Relaxed structures: I222 Ag2BaSnS4(001) on Pnma Ca2Sn(100)

2 cells of Ag2BaSnS4(001) on 2 of Ca2Sn(100), with [1-10] along [001]; the film is strained by +2.7% and −4.4% in the plane and +1.2% along its normal. The learned potential PET-MAD placed the film on the substrate, for up to three pairs of terminations. DFT then relaxed up to 6 Å on each side of the interface, with the rest of the substrate held and the rest of the film rigid, and the same atoms of each slab alone.

The interface (24 Ag, 12 Ba, 48 Ca, 48 S and 36 Sn atoms), relaxed in r2SCAN+rVV10:
168
Lattice="0 9.5314 0 -10.081 0 0 0 0 61.44" pbc="T T F"
Ca -8.821 7.791 6.828
Ca -3.781 7.791 6.828
Ca -8.823 3.996 7.312
Ca -3.782 3.996 7.312
Sn -6.299 5.948 7.961
Sn -1.259 5.948 7.961
Sn -8.821 1.107 8.376
Sn -3.781 1.107 8.376
Ca -6.3 9.007 9.067
Ca -1.259 9.007 9.067
Ca -6.295 3.029 9.953
Ca -1.255 3.029 9.953
Ca -8.816 6.538 10.416
Ca -3.776 6.538 10.416
Ca -8.821 0.686 11.514
Ca -3.781 0.686 11.514
Sn -8.821 3.724 12.225
Sn -3.78 3.724 12.225
Sn -6.301 8.49 12.218
Sn -1.26 8.49 12.218
Ca -6.301 5.442 12.957
Ca -1.26 5.442 12.957
Ca -6.301 1.751 14.02
Ca -1.26 1.751 14.02
Ca -8.821 7.78 14.377
Ca -3.78 7.78 14.377
Ca -8.821 4.089 15.44
Ca -3.78 4.089 15.44
Sn -8.821 1.042 16.179
Sn -3.78 1.042 16.179
Sn -6.301 5.807 16.172
Sn -1.26 5.807 16.172
Ca -6.301 8.855 16.91
Ca -1.26 8.855 16.91
Ca -6.301 3.015 17.973
Ca -1.26 3.015 17.973
Ca -8.821 6.517 18.331
Ca -3.78 6.517 18.331
Ca -8.821 0.676 19.394
Ca -3.78 0.676 19.394
Sn -8.821 3.724 20.132
Sn -3.78 3.724 20.132
Sn -6.301 8.49 20.125
Sn -1.26 8.49 20.125
Ca -6.301 5.442 20.864
Ca -1.26 5.442 20.864
Ca -6.301 1.751 21.927
Ca -1.26 1.751 21.927
Ca -8.821 7.78 22.284
Ca -3.78 7.78 22.284
Ca -8.821 4.089 23.348
Ca -3.78 4.089 23.348
Sn -8.821 1.042 24.086
Sn -3.78 1.042 24.086
Sn -6.301 5.807 24.079
Sn -1.26 5.807 24.079
Ca -6.3 8.846 24.802
Ca -1.246 8.846 24.765
Ca -6.236 2.979 25.846
Ca -1.337 2.956 25.873
Ca -3.799 6.478 26.282
Ca -8.811 6.674 26.285
Ca -3.743 0.636 27.283
Sn -8.816 3.804 27.425
Ca -8.735 0.674 27.624
Sn -1.201 8.489 27.913
Sn -3.833 3.678 27.965
Sn -6.237 8.401 28.008
Ca -1.316 5.48 28.946
Ca -6.364 5.389 29.014
Ag -3.705 7.756 29.169
Ca -5.866 1.521 30.021
Ca -1.314 1.675 30.004
Ag -8.954 3.781 30.084
S -1.13 4.112 31.153
S -3.566 0.802 31.321
S -8.331 1.217 31.311
S -7.186 4.986 31.605
Sn -3.272 7.833 31.985
Ba -8.105 7.854 32.848
Sn -8.124 3.102 32.893
Ba -3.265 3.35 33.072
S -1.191 7.958 33.449
S -5.027 7.797 33.803
Ag -0.682 5.646 34.157
S -6.176 2.934 34.319
S -10.067 3.222 34.298
Ag -5.521 0.558 34.451
Ag -0.646 0.556 34.943
Ag -5.644 5.584 35.188
S -8.259 0.254 35.434
S -3.034 1.217 35.453
S -8.13 5.986 35.466
S -3.149 5.136 35.568
Ba -8.147 3.135 36.882
Sn -3.107 3.137 36.895
Sn -8.148 7.903 36.895
Ba -3.106 7.9 36.882
S -5.107 3.127 38.232
S -1.106 3.14 38.233
S -6.146 7.906 38.233
S -0.067 7.893 38.232
Ag -0.586 0.751 38.424
Ag -5.627 5.516 38.424
Ag -5.625 0.75 39.431
Ag -0.584 5.516 39.431
S -3.146 0.287 39.56
S -8.101 1.219 39.562
S -8.186 5.053 39.56
S -3.06 5.985 39.562
Sn -8.148 3.137 40.987
Ba -3.106 3.135 40.974
Ba -8.147 7.9 40.974
Sn -3.107 7.903 40.987
S -6.146 3.14 42.325
S -0.067 3.127 42.324
S -5.107 7.893 42.324
S -1.106 7.906 42.325
Ag -5.627 0.751 42.516
Ag -0.586 5.516 42.516
Ag -0.584 0.75 43.523
Ag -5.625 5.516 43.523
S -8.186 0.287 43.652
S -3.06 1.219 43.654
S -3.146 5.053 43.652
S -8.101 5.985 43.654
Ba -8.147 3.135 45.066
Sn -3.107 3.137 45.079
Sn -8.148 7.903 45.079
Ba -3.106 7.9 45.066
S -5.107 3.127 46.416
S -1.106 3.14 46.417
S -6.146 7.906 46.417
S -0.067 7.893 46.416
Ag -0.586 0.751 46.608
Ag -5.627 5.516 46.608
Ag -5.625 0.75 47.615
Ag -0.584 5.516 47.615
S -3.146 0.287 47.744
S -8.101 1.219 47.746
S -8.186 5.053 47.744
S -3.06 5.985 47.746
Sn -8.148 3.137 49.171
Ba -3.106 3.135 49.158
Ba -8.147 7.9 49.158
Sn -3.107 7.903 49.171
S -0.07 3.104 50.489
S -6.142 3.164 50.486
S -5.111 7.87 50.489
S -1.101 7.929 50.486
Ag -5.635 0.75 50.812
Ag -0.594 5.516 50.812
Ag -0.586 0.748 51.556
Ag -5.626 5.514 51.556
S -8.125 0.264 51.871
S -3.123 1.241 51.868
S -3.085 5.029 51.871
S -8.164 6.007 51.868
Ba -8.147 3.134 53.113
Ba -3.106 7.9 53.113
Sn -3.105 3.136 53.374
Sn -8.146 7.901 53.374
Ag -0.588 0.754 54.527
Ag -5.629 5.519 54.527
S -1.03 3.079 54.599
S -5.179 3.197 54.597
S -6.07 7.845 54.599
S -0.139 7.962 54.597

The strained slab of I222 Ag2BaSnS4(001) alone (24 Ag, 12 Ba, 48 S and 12 Sn atoms), relaxed in r2SCAN+rVV10:
96
Lattice="0 9.5314 0 -10.081 0 0 0 0 38.4" pbc="T T F"
S -2.91 0.422 7.602
S -8.315 1.109 7.595
S -8.323 5.153 7.574
S -2.911 5.908 7.572
Ag -0.571 0.76 7.707
Ag -0.575 5.531 7.688
Sn -8.236 3.135 8.866
Sn -2.994 7.922 8.864
Ba -3.185 3.158 9.169
Ba -8.043 7.898 9.168
S -6.217 3.149 10.214
S -5.013 7.91 10.213
S -0.072 3.132 10.374
S -1.071 7.923 10.368
Ag -5.611 0.765 10.844
Ag -0.562 5.53 10.769
Ag -0.573 0.76 11.237
Ag -5.609 5.533 11.357
S -8.103 0.317 11.731
S -3.117 1.213 11.735
S -3.136 5.085 11.726
S -8.082 5.978 11.73
Ba -8.131 3.147 13.111
Sn -3.092 3.149 13.124
Sn -8.132 7.915 13.124
Ba -3.091 7.912 13.111
S -5.092 3.139 14.461
S -1.09 3.152 14.462
S -6.131 7.918 14.462
S -0.051 7.905 14.461
Ag -0.571 0.763 14.653
Ag -5.611 5.529 14.653
Ag -5.609 0.762 15.66
Ag -0.568 5.528 15.66
S -3.13 0.299 15.789
S -8.085 1.231 15.791
S -8.171 5.065 15.789
S -3.044 5.997 15.791
Sn -8.132 3.149 17.216
Ba -3.091 3.147 17.203
Ba -8.131 7.912 17.203
Sn -3.092 7.915 17.216
S -0.051 3.139 18.553
S -6.131 3.152 18.554
S -5.092 7.905 18.553
S -1.09 7.918 18.554
Ag -5.611 0.763 18.745
Ag -0.571 5.529 18.745
Ag -0.568 0.762 19.752
Ag -5.609 5.528 19.752
S -8.171 0.299 19.881
S -3.044 1.231 19.883
S -3.13 5.065 19.881
S -8.085 5.997 19.883
Ba -8.131 3.147 21.295
Sn -3.092 3.149 21.308
Sn -8.132 7.915 21.308
Ba -3.091 7.912 21.295
S -5.092 3.139 22.645
S -1.09 3.152 22.646
S -6.131 7.918 22.646
S -0.051 7.905 22.645
Ag -0.571 0.763 22.837
Ag -5.611 5.529 22.837
Ag -5.609 0.762 23.844
Ag -0.568 5.528 23.844
S -3.13 0.299 23.973
S -8.085 1.231 23.975
S -8.171 5.065 23.973
S -3.044 5.997 23.975
Sn -8.132 3.149 25.4
Ba -3.091 3.147 25.387
Ba -8.131 7.912 25.387
Sn -3.092 7.915 25.4
S -0.054 3.117 26.718
S -6.126 3.176 26.715
S -5.095 7.882 26.718
S -1.085 7.942 26.715
Ag -5.619 0.762 27.041
Ag -0.578 5.528 27.041
Ag -0.57 0.76 27.785
Ag -5.611 5.526 27.785
S -8.11 0.276 28.1
S -3.108 1.254 28.097
S -3.069 5.041 28.1
S -8.148 6.019 28.097
Ba -8.131 3.146 29.342
Ba -3.091 7.912 29.342
Sn -3.089 3.148 29.603
Sn -8.13 7.913 29.603
Ag -0.572 0.766 30.756
S -1.014 3.091 30.828
S -5.164 3.209 30.826
Ag -5.613 5.532 30.756
S -6.054 7.857 30.828
S -0.123 7.974 30.826
